Relaxed structures from a DFT study of gaseous ZnH(NMe2); name: (dimethylamido)hydridozinc

They can include metastable forms and fragments. An ion may have rearranged or come apart. Learned potentials proposed many of the starting structures.

The neutral form of ZnH(NMe2) (2 C, 7 H, 1 N and 1 Zn atoms, singlet), relaxed in ωB97X-D3(BJ):
11
pbc="F F F"
Zn 0.798 -1.808 0.565
H 1.388 -3.146 0.984
C -0.381 0.077 -1.267
N 0.094 -0.213 0.067
C -0.057 0.916 0.957
H -0.26 -0.787 -1.927
H 0.165 0.918 -1.722
H -1.45 0.347 -1.271
H -1.11 1.223 1.053
H 0.505 1.795 0.601
H 0.308 0.679 1.961

The cation of ZnH(NMe2) (2 C, 7 H, 1 N and 1 Zn atoms, charge +1, doublet), relaxed in ωB97X-D3(BJ):
11
pbc="F F F"
Zn 0.823 -1.875 0.586
H 1.405 -3.2 1
C -0.425 0.076 -1.281
N 0.073 -0.163 0.051
C -0.026 0.951 0.96
H -0.081 -0.687 -1.979
H -0.134 1.073 -1.626
H -1.524 0.052 -1.245
H -0.981 1.47 0.829
H 0.771 1.668 0.71
H 0.1 0.636 1.995

The anion of ZnH(NMe2) (2 C, 7 H, 1 N and 1 Zn atoms, charge -1, doublet), relaxed in ωB97X-D3(BJ):
11
pbc="F F F"
Zn 0.903 -1.793 0.936
H 1.14 -3.11 0.006
C -0.276 -0.056 -1.124
N 0.13 -0.174 0.246
C -0.123 1.035 0.97
H -0.077 -0.987 -1.666
H 0.254 0.76 -1.661
H -1.359 0.167 -1.234
H -1.199 1.315 0.974
H 0.413 1.91 0.543
H 0.193 0.932 2.012
